Relaxed point defects in ZnO2 (Pnnm)

Each is one defect in a periodic cell, named by the atoms that it adds and removes. Nearby atoms may have rearranged, and its site needn't be the most stable one. Unless it was free, the lattice is the bulk crystal's, which may come from another functional.

O in place of one Zn atom (O49Zn23, charge +2), loosely relaxed in r2SCAN:
72
Lattice="-7.7014 4.8587 3.1419 -7.7014 -4.8587 3.1419 7.7014 0 6.2839" pbc="T T T"
O -2.565 -0.43 1.651
O -1.443 0.446 1.709
O -7.146 -2.95 3.131
O -3.285 -2.88 3.147
O -4.496 -2.019 3.148
Zn -7.702 0.002 3.144
Zn -0.024 0.002 3.129
Zn 3.852 0.001 3.145
O -7.144 2.054 3.137
Zn -3.904 -0.006 3.179
O -3.285 1.998 3.154
O -4.48 2.878 3.158
O -5.227 -4.448 4.709
Zn -9.642 -2.435 4.73
Zn -5.789 -2.442 4.737
Zn -1.927 -2.434 4.719
O -10.215 -0.44 4.694
O -6.391 -0.438 4.699
O -2.538 -0.441 4.724
O 1.326 -0.434 4.686
O -9.022 0.439 4.698
O -5.194 0.43 4.723
O -1.346 0.429 4.717
O 2.532 0.431 4.701
Zn -9.63 2.441 4.74
Zn -5.785 2.432 4.711
Zn -1.931 2.43 4.708
O -6.391 4.447 4.698
O -7.108 -2.863 6.285
O -3.253 -2.886 6.289
O 0.605 -2.86 6.283
O -8.309 -1.989 6.277
O -4.444 -2.001 6.289
O -0.6 -1.993 6.305
Zn -11.535 -0.015 6.279
Zn -7.707 0 6.298
Zn -3.848 -0.001 6.287
Zn 0.004 0 6.271
Zn 3.829 0.015 6.299
O -7.103 1.994 6.266
O -3.257 2.001 6.285
O 0.605 1.991 6.295
O -8.309 2.861 6.287
O -4.447 2.887 6.285
O -0.596 2.865 6.288
Zn 1.926 -2.44 7.829
O -2.505 -0.431 7.85
O -5.165 0.44 7.846
Zn -1.913 2.439 7.84
Zn 1.938 2.435 7.845
O -1.311 -4.449 7.876
Zn -5.769 -2.432 7.864
Zn -1.912 -2.431 7.86
O -10.232 -0.433 7.872
O -6.357 -0.43 7.853
O 1.316 -0.439 7.873
O -9.027 0.433 7.886
O -1.309 0.437 7.873
O 2.509 0.44 7.88
Zn -5.776 2.435 7.855
O -2.476 4.447 7.867
O 0.001 -4.857 9.424
O -3.22 -2.879 9.415
O -0.561 -2.05 9.436
O -4.415 -2 9.42
Zn -7.676 -0.001 9.441
Zn -3.798 0.006 9.39
O -3.207 2.017 9.424
O -4.417 2.88 9.426
O -0.56 2.953 9.441
O -6.257 -0.443 10.864
O -5.136 0.431 10.92

O in place of one Zn atom (O49Zn23, charge -2, atomic moments summing to 1.8 μB), loosely relaxed in r2SCAN:
72
Lattice="-7.7014 4.8587 3.1419 -7.7014 -4.8587 3.1419 7.7014 0 6.2839" pbc="T T T"
O -2.552 -0.422 1.576
O -1.471 0.543 1.827
O -3.184 -2.794 3.062
O -7.059 -2.706 3.125
O -4.414 -1.96 3.082
Zn -3.871 0.004 3.115
O -7.1 1.896 3.108
O -3.303 2.004 3.149
Zn -7.702 -0.021 3.158
Zn -0.12 0.037 3.221
O -4.503 2.888 3.176
O -7.32 4.652 3.55
O -6.861 4.154 4.613
O -4.925 -4.259 4.75
Zn -5.748 -2.543 4.687
Zn -1.975 -2.466 4.732
Zn -9.628 -2.402 4.698
O -6.361 -0.479 4.741
O -2.544 -0.431 4.714
O 1.298 -0.43 4.677
O -5.17 0.411 4.718
O 2.497 0.45 4.738
Zn -5.772 2.351 4.691
Zn -1.946 2.441 4.691
Zn -9.583 2.464 4.677
O -10.242 -0.436 4.765
O -9.023 0.42 4.769
O -1.357 0.456 4.799
Zn -3.876 -4.793 6.231
O -0.6 2.859 6.249
O -7.105 -2.891 6.287
O 0.613 -2.85 6.256
O -8.299 -1.995 6.296
O -0.59 -1.979 6.281
O -4.435 -1.94 6.33
Zn -7.683 -0.01 6.302
Zn -3.839 -0.004 6.305
Zn 0.008 -0.006 6.313
Zn 3.892 0.003 6.253
Zn -11.626 0.071 6.347
O -7.091 2.007 6.287
O -3.271 1.981 6.261
O 0.599 1.979 6.259
O -8.312 2.852 6.348
O -4.483 2.851 6.266
O -3.203 -2.769 6.352
O -1.392 -4.414 7.768
Zn -5.761 -2.415 7.85
O -10.148 -0.462 7.83
O -6.368 -0.434 7.84
O 1.341 -0.42 7.82
O -1.33 0.432 7.848
O 2.526 0.476 7.823
Zn -1.916 2.466 7.813
Zn 1.909 2.457 7.849
O -2.594 4.427 7.758
Zn -1.871 -2.466 7.886
Zn 1.907 -2.453 7.866
O -2.524 -0.448 7.865
O -8.971 0.443 7.86
O -5.17 0.448 7.862
Zn -5.766 2.438 7.859
O -3.236 -2.875 9.423
O -4.431 -1.992 9.427
O -0.614 -1.925 9.425
Zn -3.814 0.01 9.433
O -3.254 2.025 9.38
O -0.683 2.617 9.373
O -4.466 2.888 9.419
Zn -7.717 0.012 9.507
O -6.264 -0.474 10.785
O -5.129 0.454 10.929

O in place of one Zn atom (O49Zn23, charge -4, atomic moments summing to 1.8 μB), relaxed in r2SCAN:
72
Lattice="-7.7014 4.8587 3.1419 -7.7014 -4.8587 3.1419 7.7014 0 6.2839" pbc="T T T"
O -2.584 -0.44 1.697
O -1.501 0.52 1.934
O -7.019 -2.661 3.076
Zn 0.009 -0.002 3.091
O -3.236 -2.893 3.175
O -4.443 -2.023 3.192
Zn -3.935 0.01 3.158
O -7.026 1.883 3.201
O -3.27 1.997 3.158
O -4.44 2.905 3.201
O 2.478 0.484 4.646
O -5.15 -4.41 4.73
Zn -9.61 -2.453 4.674
Zn -5.848 -2.465 4.688
Zn -1.939 -2.462 4.734
O -2.524 -0.451 4.708
O 1.266 -0.369 4.655
O -1.319 0.42 4.747
Zn -9.621 2.408 4.729
Zn -5.888 2.388 4.658
Zn -1.934 2.393 4.69
O -10.179 -0.527 4.826
O -6.344 -0.461 4.794
O -5.135 0.396 4.783
O -8.955 0.307 4.891
O -6.277 4.365 4.898
O 0.541 -2.939 6.236
O -0.621 -2.02 6.239
O -4.469 2.82 6.22
Zn -3.893 4.841 6.249
O -7.081 -2.872 6.325
O -3.292 -2.864 6.272
O -8.29 -2.012 6.325
O -4.496 -1.997 6.26
O 2.984 -1.806 6.281
Zn 0.083 -0.053 6.261
Zn 3.822 -0.113 6.29
O 7.426 -0.097 6.251
Zn -11.591 -0.008 6.265
Zn -7.637 -0.029 6.34
Zn -3.838 -0.033 6.299
O -3.25 1.967 6.256
O 0.597 1.99 6.284
O -8.312 2.836 6.269
O -0.622 2.845 6.318
O -7.088 1.988 6.361
O -1.524 -4.355 7.467
O -1.283 0.304 7.672
O -2.61 4.415 7.742
Zn 1.94 -2.369 7.785
O -10.213 -0.462 7.84
O -2.509 -0.527 7.76
O -9.011 0.413 7.834
Zn -1.954 2.409 7.837
Zn -1.889 -2.458 7.878
Zn -5.716 -2.408 7.923
O -6.339 -0.459 7.853
O 1.293 -0.343 7.888
O -5.142 0.431 7.878
O 2.52 0.491 7.862
Zn -5.7 2.481 7.908
Zn 1.817 2.423 8
O -3.23 -2.948 9.405
O -0.595 -1.899 9.41
Zn -3.708 0.155 9.445
Zn -0.105 0.153 9.431
O -2.55 1.666 9.429
O -0.852 3.657 9.413
O -4.377 -1.988 9.452
Zn -7.67 -0.028 9.478
O -6.21 -0.508 10.749
O -5.103 0.457 10.934

O in place of one Zn atom (O49Zn23, charge +1, atomic moments summing to 0.8 μB), loosely relaxed in r2SCAN:
72
Lattice="-7.7014 4.8587 3.1419 -7.7014 -4.8587 3.1419 7.7014 0 6.2839" pbc="T T T"
O -2.559 -0.436 1.607
O -1.424 0.461 1.71
O -3.261 -2.879 3.143
O -7.087 -2.77 3.137
Zn -7.699 -0.001 3.146
Zn -0.019 0.005 3.115
Zn 3.853 -0.001 3.146
O -7.13 1.965 3.143
O -4.469 -2.014 3.152
Zn -3.877 -0.009 3.162
O -3.276 1.999 3.152
O -4.474 2.878 3.162
Zn -9.631 -2.443 4.717
Zn -5.802 -2.433 4.719
Zn -1.926 -2.434 4.72
O -10.217 -0.451 4.707
O -6.377 -0.428 4.704
O -2.531 -0.444 4.717
O 1.332 -0.432 4.708
O -9.022 0.423 4.719
O -5.185 0.449 4.722
O -1.33 0.431 4.729
O 2.531 0.436 4.72
Zn -9.62 2.442 4.729
Zn -5.779 2.434 4.714
Zn -1.926 2.423 4.706
O -5.179 -4.434 4.759
O -6.305 4.406 4.823
O -7.104 -2.865 6.289
O -3.267 -2.869 6.282
O 0.598 -2.861 6.275
O -8.306 -1.989 6.285
O -4.458 -1.99 6.277
O -0.603 -1.99 6.296
Zn -11.554 -0.008 6.268
Zn -7.704 -0.005 6.296
Zn -3.849 0 6.288
Zn 0.001 0.005 6.276
Zn 3.852 0.009 6.304
O -7.1 1.99 6.275
O -3.243 1.99 6.297
O 0.603 1.989 6.288
O -8.301 2.86 6.295
O -4.433 2.869 6.291
O -0.6 2.865 6.283
O -1.396 -4.406 7.75
Zn 1.916 -2.441 7.841
O -6.372 -0.431 7.842
O -2.522 4.433 7.816
Zn -5.776 -2.422 7.867
Zn -1.919 -2.433 7.861
O -10.234 -0.436 7.852
O -2.516 -0.449 7.852
O 1.32 -0.422 7.853
O -9.035 0.433 7.864
O -5.172 0.444 7.855
O -1.324 0.428 7.87
O 2.515 0.452 7.865
Zn -5.777 2.434 7.852
Zn -1.898 2.432 7.857
Zn 1.929 2.444 7.859
O -0.004 -4.855 9.424
O -3.228 -2.877 9.41
O -4.426 -1.999 9.421
O -0.572 -1.965 9.431
Zn -3.827 0.007 9.411
O -3.235 2.013 9.42
O -0.615 2.771 9.436
O -4.442 2.88 9.428
Zn -7.685 -0.006 9.455
O -6.279 -0.461 10.861
O -5.144 0.436 10.965

O in place of one Zn atom (O49Zn23, charge -1, atomic moments summing to 0.9 μB), loosely relaxed in r2SCAN:
72
Lattice="-7.7014 4.8587 3.1419 -7.7014 -4.8587 3.1419 7.7014 0 6.2839" pbc="T T T"
O -2.558 -0.43 1.593
O -1.448 0.5 1.787
O -3.206 -2.822 3.092
O -7.05 -2.737 3.134
O -4.429 -1.975 3.11
Zn -3.875 0 3.128
O -7.107 1.922 3.134
O -3.293 2.006 3.143
Zn -7.709 -0.028 3.153
Zn -0.115 0.039 3.231
O -4.491 2.89 3.173
O -7.382 4.614 3.592
O -6.673 4.3 4.577
O -4.969 -4.286 4.734
Zn -5.772 -2.478 4.7
Zn -9.625 -2.422 4.689
Zn -1.944 -2.443 4.714
O -6.377 -0.459 4.737
O -10.232 -0.442 4.737
O -2.543 -0.434 4.718
O 1.305 -0.431 4.67
O -5.17 0.407 4.72
O 2.504 0.451 4.716
Zn -5.768 2.341 4.697
Zn -1.946 2.444 4.687
Zn -9.607 2.454 4.679
O -9.025 0.429 4.751
O -1.357 0.456 4.794
Zn -3.85 -4.818 6.254
O -7.107 -2.887 6.288
O 0.608 -2.853 6.258
O -3.24 -2.811 6.301
O -8.303 -1.997 6.282
O -4.457 -1.958 6.308
O -0.595 -1.978 6.271
Zn -11.573 0.044 6.307
Zn -7.69 -0.001 6.305
Zn -3.841 -0.006 6.304
Zn 0.009 -0.003 6.312
Zn 3.873 0.006 6.263
O -7.089 2.019 6.272
O -3.272 1.992 6.257
O 0.592 1.983 6.268
O -8.302 2.879 6.297
O -4.482 2.865 6.265
O -0.609 2.861 6.252
O -1.391 -4.412 7.778
O -10.178 -0.438 7.84
O -6.38 -0.432 7.849
O 1.334 -0.423 7.834
O 2.523 0.47 7.837
Zn -1.921 2.462 7.818
O -2.584 4.42 7.788
Zn -1.885 -2.471 7.868
Zn 1.907 -2.458 7.865
Zn -5.771 -2.412 7.862
O -2.524 -0.455 7.856
O -8.987 0.447 7.859
O -5.176 0.445 7.855
O -1.336 0.437 7.859
Zn -5.765 2.436 7.862
Zn 1.913 2.454 7.85
O -3.238 -2.877 9.414
O -4.433 -1.994 9.427
O -0.6 -1.956 9.422
Zn -3.822 0.007 9.421
O -3.249 2.017 9.39
O -0.65 2.671 9.385
O -4.46 2.883 9.427
Zn -7.713 0.007 9.52
O -6.273 -0.467 10.843
O -5.124 0.444 10.947

O in place of one Zn atom (O49Zn23, charge -3, atomic moments summing to 2.7 μB), loosely relaxed in r2SCAN:
72
Lattice="-7.7014 4.8587 3.1419 -7.7014 -4.8587 3.1419 7.7014 0 6.2839" pbc="T T T"
O -2.582 -0.428 1.699
O -1.48 0.51 1.914
O -7.031 -2.73 3.098
Zn 0.016 -0.006 3.121
O -3.258 2.005 3.145
O -3.246 -2.888 3.179
O -4.453 -2.019 3.175
Zn -3.93 0.018 3.168
Zn -7.663 0.067 3.157
O -6.982 1.835 3.173
O -4.431 2.91 3.181
Zn -5.881 2.402 4.642
O -5.147 -4.412 4.74
Zn -5.832 -2.476 4.696
Zn -9.594 -2.442 4.679
Zn -1.933 -2.445 4.738
O -2.519 -0.441 4.72
O 1.289 -0.402 4.709
O 2.496 0.465 4.679
Zn -9.664 2.412 4.747
Zn -1.932 2.415 4.688
O -10.187 -0.483 4.771
O -6.337 -0.477 4.792
O -8.986 0.396 4.785
O -5.136 0.393 4.784
O -1.317 0.435 4.767
O -6.276 4.368 4.921
O 0.574 -2.893 6.238
O -4.468 2.83 6.228
O -7.09 -2.868 6.319
O -3.267 -2.853 6.292
O -8.288 -1.991 6.308
O -4.478 -1.994 6.277
O -0.606 -1.994 6.26
O 3.084 -1.864 6.274
Zn 3.864 -0.064 6.285
Zn -11.579 -0.007 6.278
Zn -7.673 -0.003 6.296
Zn -3.839 -0.023 6.301
Zn 0.035 -0.004 6.293
O -7.099 1.991 6.335
O -3.25 1.974 6.255
O 0.599 1.996 6.272
O -8.317 2.847 6.273
O -0.616 2.856 6.308
Zn -3.88 4.855 6.252
O -1.484 -4.352 7.514
O -2.589 4.433 7.746
Zn 1.937 -2.431 7.808
O -2.503 -0.479 7.803
O -10.203 -0.443 7.84
O -6.359 -0.448 7.83
O 1.34 -0.42 7.824
O -9.002 0.435 7.822
O -1.298 0.394 7.791
O 2.546 0.446 7.819
Zn -1.965 2.417 7.82
Zn -5.739 -2.415 7.895
Zn -1.881 -2.44 7.881
O -5.158 0.434 7.871
Zn -5.715 2.466 7.868
Zn 1.832 2.41 7.979
O -3.218 -2.919 9.411
O -0.574 -1.912 9.419
Zn -3.766 0.045 9.429
O -2.871 1.809 9.424
O -0.894 3.518 9.427
O -0.315 4.611 9.417
O -4.399 -2.004 9.454
Zn -7.667 -0.012 9.455
O -6.228 -0.501 10.76
O -5.108 0.449 10.946

O in place of one Zn atom (O49Zn23, charge -5, atomic moments summing to 0.9 μB), loosely relaxed in r2SCAN:
72
Lattice="-7.7014 4.8587 3.1419 -7.7014 -4.8587 3.1419 7.7014 0 6.2839" pbc="T T T"
O -2.646 -0.426 1.731
O -1.553 0.524 2.002
Zn 0.009 -0.009 3.042
O -3.221 -2.885 3.139
O -7.001 -2.654 3.08
O -4.445 -2.037 3.195
Zn -3.965 0.012 3.174
O -3.285 2.009 3.162
O -4.443 2.934 3.228
O -6.979 1.818 3.283
O 1.244 -0.358 4.638
O 2.453 0.5 4.638
Zn -9.535 2.495 4.616
O -5.138 -4.397 4.727
Zn -9.593 -2.473 4.663
Zn -5.846 -2.467 4.701
Zn -1.944 -2.461 4.703
O -2.522 -0.446 4.721
Zn -5.859 2.386 4.708
Zn -1.936 2.39 4.69
O -10.159 -0.544 4.837
O -6.335 -0.473 4.816
O -5.122 0.376 4.81
O -1.317 0.423 4.764
O -8.948 0.312 4.877
O -6.247 4.357 4.909
O -0.618 -2.029 6.232
O -4.464 2.807 6.235
Zn -3.916 4.855 6.233
O 0.534 -2.963 6.255
O -7.089 -2.878 6.33
O -3.305 -2.84 6.253
O -8.294 -2.013 6.312
O -4.51 -1.974 6.265
O 2.95 -1.759 6.29
Zn 3.843 -0.095 6.303
Zn -11.561 0.008 6.264
Zn -7.644 -0.023 6.343
Zn -3.822 -0.018 6.319
Zn 0.084 -0.05 6.253
O -3.231 1.972 6.273
O 0.608 1.999 6.304
O -8.303 2.839 6.275
O -0.617 2.848 6.283
O -7.08 1.991 6.397
O -1.625 -4.339 7.37
O -1.27 0.311 7.68
O -2.696 4.435 7.725
Zn 1.946 -2.37 7.792
O -10.206 -0.458 7.836
O -6.351 -0.456 7.84
O -2.487 -0.534 7.755
O -9.004 0.417 7.822
Zn -1.881 -2.463 7.87
Zn -5.721 -2.392 7.941
O 1.283 -0.332 7.884
O -5.148 0.425 7.891
O 2.503 0.512 7.86
Zn -5.699 2.478 7.922
Zn -1.904 2.466 7.897
Zn 1.769 2.43 8.077
O -0.921 3.574 9.348
O -0.239 4.71 9.285
O -3.198 -2.954 9.391
O -0.586 -1.91 9.406
Zn -0.105 0.128 9.43
O -2.631 1.642 9.424
O -4.345 -1.991 9.455
Zn -3.713 0.1 9.458
Zn -7.695 -0.041 9.573
O -6.086 -0.569 10.581
O -5.096 0.46 10.965
